Relaxed structures: Im-3m Li(110) on Pm-3m LaPd3(110)

6 cells of Li(110) on 2 of LaPd3(110), with [1-1-1] along [1-10]; the film is strained by −1.7% and −1.7% in the plane and +1.0% along its normal. The learned potential PET-MAD placed the film on the substrate, for up to three pairs of terminations. DFT then relaxed up to 6 Å on each side of the interface, with the rest of the substrate held and the rest of the film rigid, and the same atoms of each slab alone.

The interface (La8Li30Pd24), relaxed in r2SCAN+rVV10:
62
Lattice="0 5.9167 0 -8.3675 0 0 0 0 35.84" pbc="T T F"
La -8.363 0.014 7.084
La -4.179 0.014 7.084
Pd -8.366 2.962 7.309
Pd -4.182 2.962 7.309
Pd -6.273 1.433 8.511
Pd -2.089 1.433 8.511
Pd -6.271 4.492 8.512
Pd -2.088 4.492 8.512
Pd -8.364 0.005 9.991
Pd -4.18 0.005 9.991
La -4.186 2.961 10.106
La -0.003 2.961 10.106
Pd -6.275 1.474 11.543
Pd -2.091 1.474 11.543
Pd -6.277 4.446 11.54
Pd -2.093 4.446 11.54
La -4.181 0.001 13.001
La -0.003 0.001 12.999
Pd -4.181 2.959 13.027
Pd -0.002 2.959 13.021
Pd -6.272 1.487 14.472
Pd -2.093 1.486 14.489
Pd -6.272 4.43 14.471
Pd -2.094 4.431 14.489
Pd -4.175 0 15.914
Pd -0.006 0.001 15.904
La -8.363 2.958 15.99
La -4.185 2.958 16.012
Pd -6.279 1.357 17.36
Pd -2.085 1.374 17.401
Pd -2.078 4.53 17.403
Pd -6.283 4.571 17.356
Li -0.094 0.006 18.342
Li -4.069 5.886 18.35
Li -3.427 2.932 19.114
Li -0.597 2.961 19.081
Li -6.201 2.975 19.312
Li -6.263 0.024 19.603
Li -2.064 0.006 20.304
Li -4.647 1.244 21.603
Li -7.617 1.742 21.638
Li -4.842 4.212 21.634
Li -7.823 4.699 21.598
Li -2.041 2.969 21.694
Li -6.257 0.061 24.01
Li -0.679 1.047 24.01
Li -3.468 2.033 24.01
Li -6.257 3.019 24.01
Li -0.679 4.005 24.01
Li -3.468 4.991 24.01
Li -2.067 0.056 26.443
Li -4.856 1.042 26.443
Li -7.645 2.028 26.443
Li -2.067 3.014 26.443
Li -4.856 4 26.443
Li -7.645 4.986 26.443
Li -6.256 0.062 28.821
Li -0.678 1.048 28.821
Li -3.467 2.034 28.821
Li -6.256 3.021 28.821
Li -0.678 4.007 28.821
Li -3.467 4.993 28.821

The strained slab of Im-3m Li(110) alone (Li30), relaxed in r2SCAN+rVV10:
30
Lattice="0 5.9167 0 -8.3675 0 0 0 0 23.04" pbc="T T F"
Li -6.253 0.089 6.712
Li -0.675 1.075 6.712
Li -3.464 2.061 6.712
Li -6.253 3.047 6.712
Li -0.675 4.033 6.712
Li -3.464 5.02 6.712
Li -2.065 0.085 9.089
Li -4.854 1.071 9.089
Li -7.643 2.057 9.089
Li -2.065 3.043 9.089
Li -4.854 4.029 9.089
Li -7.643 5.015 9.089
Li -6.253 0.086 11.517
Li -0.675 1.072 11.517
Li -3.464 2.058 11.517
Li -6.253 3.044 11.517
Li -0.675 4.03 11.517
Li -3.464 5.016 11.517
Li -2.063 0.081 13.949
Li -4.852 1.067 13.949
Li -7.641 2.053 13.949
Li -2.063 3.039 13.949
Li -4.852 4.025 13.949
Li -7.641 5.012 13.949
Li -6.253 0.088 16.328
Li -0.674 1.074 16.328
Li -3.463 2.06 16.328
Li -6.253 3.046 16.328
Li -0.674 4.032 16.328
Li -3.463 5.018 16.328

The interface (La8Li30Pd24), relaxed in r2SCAN+rVV10:
62
Lattice="0 5.9167 0 -8.3675 0 0 0 0 35.84" pbc="T T F"
Pd -6.277 0.977 6.779
Pd -2.094 0.977 6.779
La -8.363 2.943 7.695
La -4.179 2.943 7.695
Pd -4.184 5.822 8.053
Pd 0 5.822 8.053
Pd -6.275 4.38 9.311
Pd -2.091 4.38 9.311
Pd -6.274 1.546 9.415
Pd -2.09 1.546 9.415
Pd -8.365 2.982 10.773
Pd -4.182 2.982 10.773
La -4.183 5.916 10.859
La 0 5.916 10.859
Pd -6.276 1.479 12.304
Pd -2.092 1.479 12.304
Pd -6.276 4.438 12.304
Pd -2.092 4.438 12.304
La -4.191 2.956 13.742
Pd -8.362 0.008 13.791
Pd -4.183 0.014 13.799
La -8.356 2.957 13.751
Pd -6.262 4.462 15.229
Pd -2.096 4.468 15.197
Pd -6.278 1.471 15.294
Pd -2.076 1.512 15.293
La -4.127 0.038 16.738
Pd -8.351 2.936 16.742
Pd -4.204 2.919 16.706
La -0.019 5.894 16.691
Pd -2.12 4.185 17.954
Pd -6.208 4.369 17.999
Li -6.446 1.946 18.177
Li -1.644 1.916 18.738
Li -4.207 3.155 19.304
Li -8.304 4.224 19.448
Li -2.752 5.512 19.913
Li -5.645 5.832 19.904
Li -6.856 2.406 21.5
Li -1.527 3.485 21.771
Li -1.161 0.595 21.912
Li -4.055 1.417 21.96
Li -4.263 4.364 22.099
Li -7.021 5.254 22.122
Li -5.532 0.399 24.355
Li -8.321 1.385 24.355
Li -2.742 2.371 24.355
Li -5.532 3.357 24.355
Li -8.321 4.343 24.355
Li -2.742 5.33 24.355
Li -1.341 0.394 26.787
Li -4.13 1.38 26.787
Li -6.919 2.366 26.787
Li -1.341 3.353 26.787
Li -4.13 4.339 26.787
Li -6.919 5.325 26.787
Li -5.531 0.401 29.165
Li -8.32 1.387 29.165
Li -2.741 2.373 29.165
Li -5.531 3.359 29.165
Li -8.32 4.345 29.165
Li -2.741 5.331 29.165

The interface (La8Li30Pd24), relaxed in r2SCAN+rVV10:
62
Lattice="0 5.9167 0 -8.3675 0 0 0 0 35.84" pbc="T T F"
Pd -6.272 1.39 6.952
Pd -2.088 1.39 6.952
Pd -6.273 4.548 6.954
Pd -2.089 4.548 6.954
La -8.367 2.969 8.005
La -4.183 2.969 8.005
Pd -8.364 0.011 8.196
Pd -4.18 0.011 8.196
Pd -6.274 1.533 9.71
Pd -2.09 1.533 9.71
Pd -6.274 4.392 9.709
Pd -2.09 4.392 9.709
La -4.184 0.003 11.069
La 0 0.003 11.069
Pd -8.365 2.963 11.121
Pd -4.181 2.963 11.121
Pd -6.295 1.485 12.588
Pd -2.082 1.482 12.595
Pd -6.295 4.435 12.584
Pd -2.081 4.441 12.598
Pd -4.173 0 14.025
La -4.187 2.959 14.02
Pd -0.026 0.004 14.118
La -0.025 2.962 14.094
Pd -6.278 1.403 15.464
Pd -2.125 1.415 15.521
Pd -6.284 4.52 15.451
Pd -2.124 4.499 15.528
La -4.223 5.905 16.885
La -0.016 0.027 17.076
Pd -4.007 2.956 17.125
Li -6.603 2.97 17.384
Pd -0.804 2.97 17.358
Li -2.47 1.76 18.984
Li -2.297 4.299 18.993
Li -5.693 1.23 19.501
Li -5.083 3.952 19.452
Li -8.061 3.35 19.638
Li -0.794 0.836 21.271
Li -3.66 5.566 21.49
Li -3.746 2.516 21.65
Li -6.573 5.349 21.744
Li -1.13 3.845 21.928
Li -6.582 2.473 21.982
Li -5.155 0.69 24.192
Li -7.944 1.676 24.192
Li -2.366 2.662 24.192
Li -5.155 3.648 24.192
Li -7.944 4.634 24.192
Li -2.366 5.62 24.192
Li -0.964 0.685 26.624
Li -3.753 1.671 26.624
Li -6.543 2.657 26.624
Li -0.964 3.643 26.624
Li -3.753 4.629 26.624
Li -6.543 5.615 26.624
Li -5.154 0.691 29.003
Li -7.943 1.677 29.003
Li -2.365 2.664 29.003
Li -5.154 3.65 29.003
Li -7.943 4.636 29.003
Li -2.365 5.622 29.003
